Relaxed structures from a DFT study of the reaction Si-O + NH3 → Si-NH2 + H-O of one molecule with one Si-O bond in porous organosilicate glass (SiCOH) with two methyl groups to three Si (modelled as Si27C18O45H54)

They can include metastable forms, forms that only their symmetry keeps from distorting, and reference structures, such as a clean host or a free molecule. Many lattices were held, and may come from another functional. Learned potentials proposed many of the starting structures, and made any amorphous part.

A cell of the film after the gas was taken out (18 C, 54 H, 45 O and 27 Si atoms), relaxed in r2SCAN+rVV10:
144
Lattice="12.8993 0.5674 -0.1927 0.5635 13.8189 0.6323 -0.2116 0.6282 13.1266" pbc="T T T"
H 8.192 2.68 0.017
O 0.826 2.877 0.452
H 3.836 0.395 0.617
O 10.154 6.641 0.571
C 7.631 2.076 0.737
H 6.627 2.498 0.84
O 1.096 12.266 0.805
Si 8.167 14.14 0.831
O 7.006 10.674 1.008
O 9.633 13.46 1.048
O 1.952 6.066 1.242
O 0.802 0.585 1.725
H 8.138 2.165 1.704
O 10.991 11.299 1.667
O 7.077 13.264 1.667
Si 0.505 2.159 1.855
H 4.31 11.793 1.852
O 12.395 6.616 1.969
O 11.855 3.013 2.068
Si 10.769 6.579 2.078
Si 10.643 12.822 2.132
Si 6.733 11.753 2.19
O 12.008 13.673 2.177
H 0.931 8.801 2.299
Si 0.725 12.91 2.251
Si 1.04 6.383 2.551
O 10.365 5.13 2.725
C 4.977 11.666 2.712
H 10.485 8.914 2.786
O 1.455 2.783 3.017
C 10.109 7.941 3.116
H 9.016 7.975 3.077
C 1.231 8.121 3.103
H 4.76 10.695 3.167
Si 11.179 3.858 3.286
H 2.267 8.342 3.377
O 7.742 11.392 3.419
H 2.397 11.547 3.421
H 4.751 12.445 3.448
H 0.769 10.889 3.609
C 1.351 11.816 3.584
O 9.972 12.815 3.6
H 7.273 2.803 3.686
O 1.508 5.357 3.73
H 5.658 2.164 4.043
H 0.601 8.325 3.975
O 10.167 2.914 4.107
Si 1.116 3.863 4.194
H 10.405 7.796 4.161
O 12.402 4.343 4.26
Si 8.699 12.216 4.445
C 6.628 2.421 4.482
H 12.577 1.116 4.618
H 1.266 12.293 4.564
H 11.866 13.754 4.873
O 7.827 13.459 5.026
H 2.379 0.503 5.082
H 6.464 3.238 5.194
Si 7.381 0.968 5.324
Si 10.377 1.893 5.373
H 9.89 10.287 5.372
O 1.923 3.505 5.532
C 12.23 14.455 5.628
O 8.954 1.194 5.664
H 3.897 1.052 5.816
C 9.325 11.129 5.784
C 2.841 0.84 6.016
H 8.505 10.731 6.388
H 9.989 11.694 6.447
H 12.511 13.897 6.527
O 6.631 0.686 6.738
Si 1.99 2.332 6.671
O 10.767 2.774 6.676
H 12.226 5.471 6.79
O 0.469 1.96 7.102
H 3.363 13.835 7.368
Si 12.042 3.173 7.597
C 12.17 5 7.776
H 7.995 3.301 7.885
O 2.749 2.974 7.952
Si 6.58 1.313 8.236
H 11.296 5.407 8.296
O 5.179 2.11 8.402
H 8.945 1.967 8.538
H 0.16 4.711 8.541
H 11.887 12.369 8.471
C 7.972 2.464 8.59
O 11.815 2.437 9.033
Si 3.809 2.598 9.12
H 10.263 12.348 9.189
C 11.294 12.685 9.335
H 11.299 13.78 9.364
H 4.451 4.92 9.544
H 7.851 2.872 9.6
O 7.172 13.87 9.897
O 3.203 1.363 9.994
C 4.11 4.083 10.162
H 9.482 5.829 10.227
Si 12.037 2.623 10.624
H 3.195 4.394 10.678
O 12.241 10.374 10.748
H 4.88 3.891 10.918
H 8.43 7.061 10.939
Si 12 11.991 10.877
O -0.044 3.457 11.035
H 3.584 7.314 11.128
H 7.352 9.102 11.134
H 9.773 3.409 11.167
C 9.108 6.236 11.172
H 9.912 1.651 11.342
O 0.074 0.873 11.393
O 0.528 12.111 11.434
Si 6.929 13.501 11.441
C 10.427 2.603 11.514
O 11.275 8.038 11.52
H 8.526 5.457 11.674
O 7.608 12.069 11.731
O 5.354 13.404 11.788
Si 12.264 9.253 11.92
H 5.801 9.508 11.875
O 1.199 5.551 12.031
Si 4.006 14.296 11.972
C 6.863 9.344 12.082
O 10.981 12.214 12.148
O 2.798 13.219 12.132
Si 10.491 6.801 12.24
C 3.526 7.182 12.212
Si 0.106 4.404 12.335
O 0.862 8.154 12.353
Si 1.205 13.23 12.378
O 7.601 14.661 12.37
O 11.563 5.603 12.497
H 4.172 6.344 12.489
H 10.564 2.713 12.596
H 4.421 2.24 12.741
H 3.919 8.086 12.688
C 3.546 1.584 12.808
Si 1.803 6.886 12.755
H 6.959 8.483 12.75
Si 7.612 10.849 12.809
H 2.656 2.22 12.864
O 9.164 10.567 13.204
O 11.721 9.966 13.291
Si 10.642 11.184 13.362

A cell of the film with the gas or its products, at a minimum along the reaction's path (18 C, 57 H, 1 N, 45 O and 27 Si atoms), relaxed in r2SCAN+rVV10:
148
Lattice="13.1147 -0.3886 -0.0922 -0.3884 13.3201 0.3641 -0.1153 0.3827 12.5071" pbc="T T T"
O 3.297 1.505 0.033
H 11.429 9.846 0.302
C 10.512 10.444 0.282
Si 10.902 12.242 0.378
H 5.849 12.442 0.388
O 0.554 5.032 0.458
Si 2.182 11.137 0.543
Si 8.52 -0.184 0.619
H 11.318 2.714 0.873
Si 1.954 5.733 0.877
O 8.133 1.307 1.127
H 9.889 10.137 1.129
H 8.398 4.369 1.189
H 6.663 4.008 1.26
O 1.571 7.254 1.301
Si 3.279 0.652 1.406
O 2.611 12.428 1.391
O 2.017 9.873 1.507
C 7.596 3.995 1.832
O 11.627 12.597 1.796
H 2.861 3.72 1.88
O 4.697 0.836 2.137
C 2.786 4.765 2.199
H 4.418 8.044 2.175
O 2.097 1.236 2.337
Si 2.012 8.454 2.282
O 8.343 12.14 2.266
Si 7.966 2.291 2.413
H 3.797 5.125 2.408
H 6.612 9.591 2.515
H 7.489 4.684 2.676
H 4.131 11.174 2.896
C 3.68 8.099 2.985
O 12.637 10.484 2.989
H 2.199 4.776 3.123
Si 11.979 11.952 3.229
O 9.347 2.243 3.267
Si 5.677 0.546 3.391
O 6.772 1.747 3.385
O 0.867 8.591 3.428
H 8.088 9.288 3.443
C 7.143 9.843 3.438
H 3.696 7.138 3.504
O 6.084 12.479 3.517
Si 7.471 11.65 3.552
Si 1.325 1.198 3.75
H 4.007 8.875 3.68
N 3.66 11.481 3.741
H 2.731 11.072 3.762
O 0.539 2.589 3.986
O -0.109 13.294 4.116
Si 0.103 9.811 4.158
O 10.685 11.748 4.158
H 6.544 9.487 4.283
H 10.931 5.917 4.384
H 4.184 11.119 4.534
O 4.96 0.568 4.836
Si 9.94 2.146 4.777
O 11.302 3.026 4.808
O 12.006 8.818 4.939
O 8.234 12.004 4.942
O 2.361 1.005 4.966
O 10.361 0.614 5.119
O 1.168 10.622 5.065
Si 12.876 2.879 5.163
H 9.643 6.84 5.192
C 10.614 6.354 5.335
O 0.332 4.783 5.405
H 3.055 6.351 5.388
Si 9.773 12.329 5.372
Si 3.625 0.353 5.739
H 8.431 3.802 5.788
H 7.818 2.157 6.005
C 8.725 2.771 6.012
H 10.481 5.53 6.044
Si 11.844 7.565 5.962
H 3.235 8.832 6.007
O 0.215 7.293 6.248
C 2.743 5.903 6.335
H 3.135 4.88 6.364
O 2.929 12.099 6.394
Si 0.912 5.839 6.485
Si 1.914 10.84 6.488
H 12.896 0.848 6.565
C 0.023 2.295 6.803
C 2.899 9.34 6.917
H 10.098 10.45 6.91
H 9.148 2.753 7.022
C 10.204 11.538 6.969
H 1.065 2.355 7.134
H 3.205 6.465 7.149
H 3.976 2.275 7.231
H 11.247 11.751 7.227
C 3.881 1.191 7.353
O 11.35 8.189 7.379
H 12.511 2.292 7.521
H 2.303 8.624 7.49
H 3.778 9.61 7.505
O 0.713 11.141 7.548
H 4.797 0.831 7.834
H 9.572 11.912 7.78
H 3.044 0.993 8.032
O 0.49 5.341 7.981
H 4.626 7.305 8.938
Si 11.635 8.136 8.977
H 5.157 9.694 9.114
Si 0.592 10.887 9.137
H 2.252 3.464 9.257
H 4.479 5.618 9.44
Si 0.3 6.01 9.443
O 12.174 6.653 9.358
O -0.326 9.604 9.453
H 5.058 11.426 9.479
H 9.303 7.759 9.573
H 3.811 2.741 9.719
H 9.71 9.48 9.655
O 2.096 10.649 9.675
C 4.499 6.648 9.805
O 1.651 6.829 9.811
O -0.065 12.205 9.807
C 10.074 8.473 9.878
C 4.951 10.422 9.902
C 2.913 3.237 10.099
H 5.381 6.765 10.444
O -0.023 4.808 10.453
H 3.218 4.176 10.569
O 1.555 0.808 10.735
Si 2.967 7.097 10.728
Si 3.294 10.206 10.672
H 5.72 10.301 10.671
H 10.211 8.387 10.959
H 6.948 0.231 11.148
O 3.038 8.67 11.136
Si 0.103 12.926 11.245
Si 2.088 2.213 11.373
H 10.846 2.666 11.704
O 11.788 13.067 11.675
H 9.855 10.595 11.868
Si -0.139 4.255 11.984
O 3.234 11.178 11.977
H 6.949 11.895 12
O 0.824 2.95 12.068
O 2.835 6.21 12.085
C 11.253 3.453 12.345
H 10.613 4.336 12.259
O 0.665 11.811 12.293
O 9.841 0.223 12.358
C 6.695 12.891 12.375

A cell of the film with the gas or its products, at a minimum along the reaction's path (18 C, 57 H, 1 N, 45 O and 27 Si atoms), relaxed in r2SCAN+rVV10:
148
Lattice="13.1147 -0.3886 -0.0922 -0.3884 13.3201 0.3641 -0.1153 0.3827 12.5071" pbc="T T T"
O 3.045 1.155 0.09
H 11.053 2.787 0.287
Si 1.296 10.139 0.322
H 10.834 9.616 0.388
C 10.056 10.387 0.372
Si 8.65 0.214 0.52
O 1.605 4.197 0.51
O 1.005 8.585 0.684
C 11.912 3.25 0.781
H 7.122 4.027 0.918
H 11.654 4.281 1.044
H 8.802 4.544 1.151
Si 2.392 5.408 1.237
H 9.499 10.323 1.31
O 8.743 1.466 1.55
O 11.864 12.265 1.455
Si 3.269 0.986 1.667
H 12.097 2.704 1.712
C 7.907 4.184 1.666
O 1.151 10.967 1.681
O 7.838 12.202 1.731
H 4.378 4.127 1.939
H 1.82 11.69 1.928
O 1.307 6.356 2.015
H 3.829 8.2 1.963
H 3.793 12.173 2.008
O 4.703 1.648 2.075
Si 1.38 7.976 2.159
H 5.775 9.996 2.31
C 3.643 4.776 2.423
H 7.569 4.968 2.35
N 2.971 12.62 2.415
O 2.066 1.661 2.518
Si 8.261 2.628 2.574
C 3.077 8.47 2.712
H 4.182 5.612 2.882
H 3.138 9.546 2.897
Si 11.93 11.978 3.044
H 7.265 9.461 3.099
Si 7.076 11.906 3.138
H 3.163 4.197 3.219
O 0.271 8.483 3.234
C 6.444 10.182 3.156
O 5.818 12.94 3.216
Si 5.694 1.1 3.252
O 6.926 2.121 3.386
O 12.06 10.409 3.422
H 2.963 12.357 3.404
H 3.327 7.956 3.647
O 9.406 2.858 3.692
O 10.548 12.533 3.675
Si 1.221 1.186 3.823
O 0.068 13.142 3.803
H 11.312 6.159 4.022
H 5.884 9.986 4.077
Si -0.046 9.74 4.204
O 0.176 2.308 4.3
O 8.053 12.182 4.4
O 4.883 0.991 4.646
O 1.322 10.477 4.679
H 9.942 6.852 4.914
O 2.266 0.924 5.034
C 10.891 6.316 5.02
Si 9.542 12.546 4.952
O 9.899 0.718 5.215
Si 9.8 2.341 5.186
O 12.333 8.748 5.422
Si 3.69 0.31 5.519
O 11.258 2.969 5.518
H 10.69 5.333 5.453
Si 12.82 2.559 5.644
O 3.247 12.025 5.556
H 3.893 9.015 5.719
O 0.575 4.296 5.939
H 3.256 5.821 5.895
H 10.044 10.32 5.875
Si 2.232 10.806 5.981
Si 12.06 7.274 6.059
H 7.574 2.543 6.185
C 10.055 11.348 6.25
O 0.392 6.91 6.31
C 8.577 2.9 6.441
H 8.544 3.992 6.503
C 3.198 9.333 6.502
H 11.074 11.552 6.599
H 2.513 8.503 6.704
H 12.451 0.474 6.902
Si 1.029 5.526 6.885
C 2.866 5.637 6.901
C -0.076 1.775 7.141
H 9.387 11.41 7.115
O 1.278 11.343 7.197
C 3.99 0.654 7.293
H 0.966 1.474 7.276
H 3.295 4.697 7.264
H 8.838 2.513 7.431
H 3.773 9.532 7.412
H 4.047 1.733 7.462
O 11.442 7.507 7.548
H 4.941 0.214 7.611
H 3.215 6.439 7.558
H 3.196 0.247 7.928
H 12.689 1.859 7.974
O 0.438 5.243 8.382
O 0.152 9.474 8.691
Si 0.909 10.892 8.708
Si 12.038 8.073 8.955
H 2.051 2.602 9.112
H 4.988 6.387 9.4
H 10.374 9.81 9.384
O -0.034 12.054 9.362
O 2.293 10.755 9.541
H 5.378 10.532 9.55
H 3.633 2.116 9.761
O 12.647 6.832 9.812
Si 0.46 5.901 9.864
C 10.725 8.915 9.91
C 2.671 2.571 10.013
H 9.868 8.254 10.074
O 1.995 6.281 10.203
H 2.857 3.605 10.324
C 4.815 6.23 10.469
C 4.944 10.844 10.505
H 4.914 11.939 10.521
H 4.837 5.152 10.658
O 3.23 8.556 10.69
Si 3.246 10.175 10.729
O -0.105 4.83 10.925
H 11.115 9.222 10.883
Si -0.138 12.412 10.948
H 5.652 6.679 11.014
Si 3.218 6.968 11.015
H 7.576 1.842 11.14
H 5.613 10.513 11.305
O 11.53 12.582 11.304
O 1.024 13.475 11.313
Si 1.844 1.662 11.381
H 6.83 13.435 11.375
C 7.295 0.952 11.712
O 0.103 10.998 11.715
O 0.515 2.443 11.886
H 6.303 1.128 12.144
H 9.25 10.547 12.06
O 2.67 10.671 12.174
Si 0.156 3.981 12.294
O 9.988 0.308 12.365
O 3.019 6.708 12.609
Si 10.709 12.437 12.718

A cell of the film after the reaction (18 C, 57 H, 1 N, 45 O and 27 Si atoms), relaxed in r2SCAN+rVV10:
148
Lattice="13.1147 -0.3886 -0.0922 -0.3884 13.3201 0.3641 -0.1153 0.3827 12.5071" pbc="T T T"
O 3.055 1.169 0.084
H 11.047 2.783 0.279
Si 1.293 10.144 0.321
H 10.887 9.621 0.407
C 10.097 10.378 0.39
Si 8.642 0.193 0.51
O 1.596 4.203 0.505
O 0.997 8.591 0.68
C 11.908 3.24 0.778
H 7.118 4.024 0.932
H 11.651 4.268 1.053
H 8.805 4.528 1.142
Si 2.378 5.413 1.24
H 9.546 10.311 1.333
O 8.729 1.449 1.534
O 11.867 12.29 1.466
Si 3.275 0.993 1.66
H 12.092 2.682 1.703
C 7.915 4.173 1.669
O 1.145 10.971 1.681
O 7.838 12.179 1.725
H 1.812 11.697 1.927
H 4.349 4.122 1.962
O 1.286 6.362 2.01
H 3.813 8.19 1.971
H 3.784 12.177 1.971
O 4.708 1.652 2.081
Si 1.363 7.98 2.157
H 5.788 9.971 2.339
C 3.62 4.784 2.438
H 7.593 4.957 2.361
N 2.973 12.624 2.398
O 2.071 1.666 2.51
Si 8.269 2.612 2.567
C 3.061 8.47 2.714
H 4.164 5.619 2.89
H 3.127 9.547 2.892
H 7.277 9.456 3.143
Si 7.078 11.901 3.136
Si 11.932 11.997 3.055
H 3.13 4.218 3.237
O 0.249 8.49 3.226
C 6.453 10.175 3.184
O 5.818 12.934 3.199
Si 5.702 1.093 3.25
O 6.937 2.11 3.389
O 12.052 10.426 3.428
H 2.986 12.358 3.386
O 9.429 2.828 3.673
H 3.304 7.961 3.654
O 10.554 12.561 3.691
Si 1.233 1.195 3.82
O 0.077 13.15 3.813
H 11.302 6.123 4.043
H 5.891 9.994 4.105
Si -0.062 9.743 4.203
O 0.194 2.324 4.295
O 8.052 12.2 4.395
O 4.899 0.975 4.649
O 1.311 10.466 4.684
H 9.931 6.817 4.933
O 2.282 0.937 5.027
C 10.886 6.293 5.041
Si 9.538 12.555 4.961
O 9.885 0.718 5.247
Si 9.805 2.341 5.182
O 12.309 8.746 5.414
Si 3.696 0.304 5.516
O 11.267 2.957 5.516
H 10.7 5.315 5.492
O 3.238 12.021 5.545
Si 12.833 2.564 5.641
H 3.884 9.012 5.722
H 10.065 10.318 5.837
O 0.572 4.311 5.937
H 3.257 5.812 5.896
Si 2.224 10.805 5.98
Si 12.051 7.274 6.063
H 7.579 2.575 6.178
C 10.043 11.335 6.241
O 0.392 6.925 6.315
C 8.579 2.956 6.407
H 8.535 4.05 6.402
C 3.196 9.337 6.508
H 11.046 11.552 6.625
H 2.512 8.509 6.722
H 12.512 0.461 6.888
Si 1.027 5.538 6.886
C 2.864 5.644 6.904
C -0.041 1.778 7.132
H 9.35 11.356 7.089
O 1.273 11.348 7.196
C 3.992 0.633 7.293
H 1.009 1.505 7.266
H 3.288 4.706 7.282
H 8.849 2.634 7.418
H 3.778 9.545 7.411
H 4.076 1.709 7.47
H 4.928 0.165 7.616
H 3.216 6.452 7.551
O 11.434 7.512 7.552
H 3.182 0.242 7.917
H 12.712 1.846 7.969
O 0.434 5.251 8.382
O 0.141 9.483 8.691
Si 0.903 10.898 8.708
Si 12.031 8.078 8.957
H 2.058 2.613 9.107
H 4.974 6.383 9.402
H 10.378 9.822 9.4
O -0.035 12.065 9.361
O 2.287 10.756 9.541
H 5.375 10.505 9.551
H 3.639 2.121 9.753
O 12.644 6.839 9.813
Si 0.453 5.905 9.866
C 10.718 8.918 9.916
C 2.679 2.578 10.007
H 9.856 8.261 10.067
O 1.987 6.279 10.211
H 2.867 3.611 10.32
C 4.807 6.232 10.473
C 4.938 10.836 10.499
H 4.913 11.931 10.495
H 4.833 5.155 10.669
O 3.22 8.556 10.691
Si 3.239 10.174 10.728
O -0.118 4.832 10.923
H 11.105 9.208 10.895
Si -0.133 12.422 10.947
H 5.645 6.687 11.012
Si 3.21 6.969 11.021
H 7.583 1.802 11.112
H 5.603 10.517 11.308
O 11.539 12.595 11.31
O 1.035 13.481 11.309
Si 1.852 1.67 11.375
H 6.824 13.396 11.37
C 7.292 0.922 11.695
O 0.103 11.007 11.712
O 0.519 2.447 11.877
H 6.299 1.113 12.119
H 9.289 10.522 12.085
O 2.667 10.673 12.174
Si 0.151 3.982 12.29
O 9.982 0.293 12.359
O 3.013 6.712 12.615
Si 10.721 12.44 12.725

A cell of the film after the gas was taken out (18 C, 54 H, 45 O and 27 Si atoms), relaxed in r2SCAN+rVV10:
144
Lattice="13.1147 -0.3886 -0.0922 -0.3884 13.3201 0.3641 -0.1153 0.3827 12.5071" pbc="T T T"
O 3.055 1.054 0.013
C 11.423 3.173 0.034
H 11.26 9.766 0.429
C 10.368 10.401 0.427
Si 10.84 12.182 0.366
Si 8.418 -0.084 0.493
O 0.756 4.918 0.601
Si 2.069 11.049 0.622
O 8.144 1.453 0.948
H 11.39 2.793 1.061
Si 2.152 5.601 1.06
O 1.689 9.64 1.278
H 9.808 10.195 1.346
H 6.481 4.006 1.38
H 8.18 4.515 1.371
Si 3.116 0.416 1.489
O 1.752 7.03 1.704
O 11.68 12.557 1.717
H 3.384 3.61 1.789
O 2.491 12.131 1.753
C 7.413 3.998 1.955
O 4.575 0.711 2.103
H 4.433 8.492 2.157
O 7.96 12.264 2.164
Si 7.932 2.277 2.332
C 3.067 4.549 2.257
H 6.634 9.518 2.288
O 2.001 1.104 2.432
Si 2.004 8.475 2.36
H 3.963 5.057 2.629
H 7.249 4.566 2.877
C 3.729 8.64 2.983
H 2.428 4.293 3.109
O 12.661 10.539 3.098
O 6.8 1.522 3.236
O 9.313 2.244 3.185
H 8.128 9.352 3.226
C 7.119 9.779 3.233
Si 11.891 11.963 3.203
Si 5.59 0.467 3.339
H 3.908 9.639 3.398
O 0.895 8.657 3.538
Si 7.225 11.599 3.454
O 5.742 12.261 3.609
H 3.964 7.899 3.754
Si 1.234 1.126 3.851
H 11.334 6.382 3.918
O 10.482 11.724 3.946
H 6.558 9.308 4.045
O 0.632 2.597 4.14
O -0.366 13.383 4.19
Si 0.256 9.95 4.267
Si 9.883 2.091 4.701
H 9.899 7.098 4.684
O 4.859 0.722 4.751
O 11.285 2.904 4.758
O 8.05 11.962 4.809
C 10.846 6.583 4.877
O 10.2 0.533 5.031
O 1.434 10.79 4.992
O 2.236 0.744 5.052
H 2.899 6.227 5.2
O 12.285 9.033 5.245
Si 9.6 12.257 5.212
Si 12.824 2.817 5.258
H 10.629 5.616 5.34
O 0.197 4.732 5.593
Si 3.642 0.353 5.757
H 8.499 3.831 5.753
H 7.73 2.239 5.864
C 8.687 2.767 5.929
Si 11.937 7.603 5.945
H 3.537 8.901 6.008
H 3.125 4.8 6.219
C 2.727 5.821 6.203
O 0.242 7.248 6.359
Si 2.16 10.881 6.442
O 3.264 12.068 6.379
H 12.716 0.768 6.633
Si 0.925 5.788 6.577
H 9.923 10.318 6.69
C 12.99 1.815 6.799
C 10.077 11.399 6.763
H 9.069 2.656 6.949
H 3.295 6.418 6.92
C 2.999 9.301 6.872
H 11.141 11.564 6.972
H 3.801 2.338 7.201
H 2.266 8.554 7.192
C 3.835 1.254 7.344
H 0.904 2.221 7.266
O 11.207 7.948 7.358
O 0.999 11.266 7.527
H 12.347 2.215 7.59
H 9.505 11.777 7.616
H 3.717 9.455 7.68
H 4.791 1.007 7.816
H 3.033 0.978 8.039
O 0.674 5.339 8.127
Si 11.695 8.069 8.907
H 4.575 7.272 8.988
O -0.16 9.48 9.099
Si 0.705 10.831 9.055
H 5.169 9.803 9.209
O 12.215 6.611 9.4
H 2.386 3.546 9.453
H 4.453 5.598 9.542
Si 0.37 6.007 9.573
H 9.993 9.64 9.682
H 5.104 11.503 9.701
H 9.42 7.965 9.786
O 2.134 10.599 9.769
O -0.112 12.02 9.79
H 3.841 2.628 9.899
C 4.504 6.637 9.878
C 10.285 8.617 9.94
O 1.668 6.855 10.039
C 4.982 10.474 10.052
C 2.97 3.159 10.294
O 1.319 0.844 10.51
H 5.427 6.763 10.453
O 0.022 4.814 10.59
Si 3.323 10.22 10.803
H 5.755 10.28 10.802
H 7.108 0.48 10.873
H 3.332 4.006 10.886
Si 3.032 7.108 10.882
H 10.547 8.591 11.001
Si 0.002 12.872 11.159
O 3.125 8.681 11.283
Si 1.967 2.068 11.374
O 11.644 12.908 11.571
H 6.891 12.111 11.731
H 10.816 2.818 11.899
O 0.768 2.847 12.132
Si -0.076 4.237 12.113
H 9.626 10.502 12.084
O 3.193 11.2 12.103
C 6.682 13.121 12.095
O 2.981 6.238 12.254
O 0.661 11.954 12.318
O 9.807 0.2 12.394
H 10.729 4.485 12.506
H 5.662 13.133 12.494

A cell of the film with the gas or its products, at a minimum along the reaction's path (18 C, 57 H, 1 N, 45 O and 27 Si atoms), relaxed in r2SCAN+rVV10:
148
Lattice="13.1147 -0.3886 -0.0922 -0.3884 13.3201 0.3641 -0.1153 0.3827 12.5071" pbc="T T T"
O 3.06 0.975 0.042
H 12.795 7.939 0.16
Si 10.724 12.157 0.281
N 12.048 7.284 0.39
Si 8.325 -0.177 0.512
O 0.852 5.033 0.522
Si 1.977 11.001 0.545
H 12.522 6.421 0.658
H 11.434 2.974 0.944
O 7.981 1.336 0.999
Si 2.306 5.6 0.988
H 9.655 10.054 0.978
O 1.655 9.541 1.14
H 11.625 7.649 1.243
Si 3.06 0.307 1.504
H 3.471 3.507 1.505
H 6.333 3.855 1.498
H 8.022 4.391 1.547
O 2.388 12.031 1.728
O 11.509 12.426 1.687
O 2.012 6.986 1.767
C 7.251 3.841 2.095
C 3.176 4.397 2.071
O 4.508 0.53 2.165
H 4.484 8.752 2.195
H 6.795 9.365 2.166
O 7.979 12.166 2.182
Si 2.065 8.495 2.321
O 1.94 1.022 2.421
Si 7.798 2.117 2.413
H 4.079 4.833 2.51
H 2.516 4.069 2.881
H 7.056 4.373 3.032
C 3.735 8.884 2.983
O 12.61 10.454 3.028
C 7.213 9.62 3.144
O 9.208 2.087 3.218
H 8.245 9.251 3.176
Si 11.795 11.854 3.163
O 6.71 1.319 3.337
H 3.806 9.917 3.342
Si 5.525 0.227 3.384
Si 7.228 11.435 3.427
O 0.91 8.62 3.46
O 5.718 12.045 3.556
Si 1.162 1.015 3.836
H 3.998 8.215 3.81
H 11.187 6.143 3.949
H 6.64 9.091 3.91
O 10.434 11.567 3.975
O 12.649 12.92 4.024
O 0.603 2.492 4.187
Si 0.183 9.857 4.204
Si 9.812 1.935 4.72
O 11.222 2.735 4.741
H 9.782 6.925 4.704
O 4.781 0.357 4.804
H 2.648 6.098 4.786
O 7.997 11.786 4.819
C 10.727 6.411 4.906
O 10.126 0.377 5.048
O 2.156 0.566 5.019
O 1.287 10.716 5.022
O 12.173 8.866 5.096
Si 9.542 12.098 5.234
Si 12.743 2.656 5.295
H 10.509 5.477 5.432
O 0.063 4.569 5.714
Si 3.517 0.167 5.801
H 8.447 3.685 5.778
H 3.012 4.675 5.765
C 2.638 5.704 5.808
H 7.691 2.091 5.942
Si 11.857 7.477 5.888
C 8.646 2.625 5.969
H 2.347 8.329 6.218
O 0.175 7.131 6.261
H 3.332 6.291 6.415
Si 0.922 5.702 6.48
H 3.875 9.184 6.479
Si 1.952 10.705 6.507
H 12.663 0.546 6.584
O 3.019 11.924 6.597
H 9.84 10.178 6.74
C 12.878 1.598 6.801
C 2.832 9.113 6.802
C 10.017 11.255 6.793
H 9.056 2.539 6.981
H 11.087 11.399 6.989
H 3.726 2.27 7.069
C 3.743 1.2 7.302
H 0.769 2.041 7.323
O 11.18 7.892 7.303
H 12.175 1.931 7.572
O 0.727 10.95 7.557
H 9.462 11.661 7.645
H 4.703 0.979 7.78
H 2.806 8.807 7.852
H 2.949 0.997 8.029
O 0.951 5.391 8.081
H 4.713 10.227 8.739
H 4.583 7.209 8.824
Si 11.504 7.906 8.901
Si 0.43 10.726 9.129
O 12.282 6.522 9.247
O 12.486 9.153 9.249
H 4.35 5.545 9.375
H 4.574 11.849 9.424
H 2.525 3.473 9.467
Si 0.51 6.045 9.499
H 9.287 7.188 9.616
H 9.42 8.956 9.623
C 4.506 6.574 9.714
C 4.65 10.787 9.677
O -0.176 12.094 9.754
H 3.923 2.477 9.928
C 9.948 8.026 9.856
O 1.826 10.368 9.851
O 1.701 7.003 10.04
H 5.465 6.617 10.239
H 5.584 10.636 10.226
C 3.083 3.062 10.314
O 1.288 0.856 10.55
O 0.231 4.824 10.508
Si 3.21 10.258 10.686
Si 3.134 7.152 10.797
H 6.893 0.308 10.949
H 3.493 3.897 10.894
H 10.177 7.997 10.926
Si -0.069 12.904 11.149
O 3.363 8.717 11.181
Si 2.012 2.045 11.401
O 11.585 12.986 11.557
H 9.546 10.602 11.721
H 10.931 2.931 11.78
H 6.811 11.956 11.804
Si 0.048 4.312 12.045
O 3.088 11.23 11.996
O 0.878 2.918 12.16
O 3.103 6.287 12.174
C 6.559 12.954 12.174
H 10.854 4.628 12.302
O 0.542 11.922 12.292
O 9.693 0.187 12.353
C 11.406 3.689 12.411
H 11.02 10.124 12.563
C 10.136 10.767 12.628
H 5.562 12.905 12.626
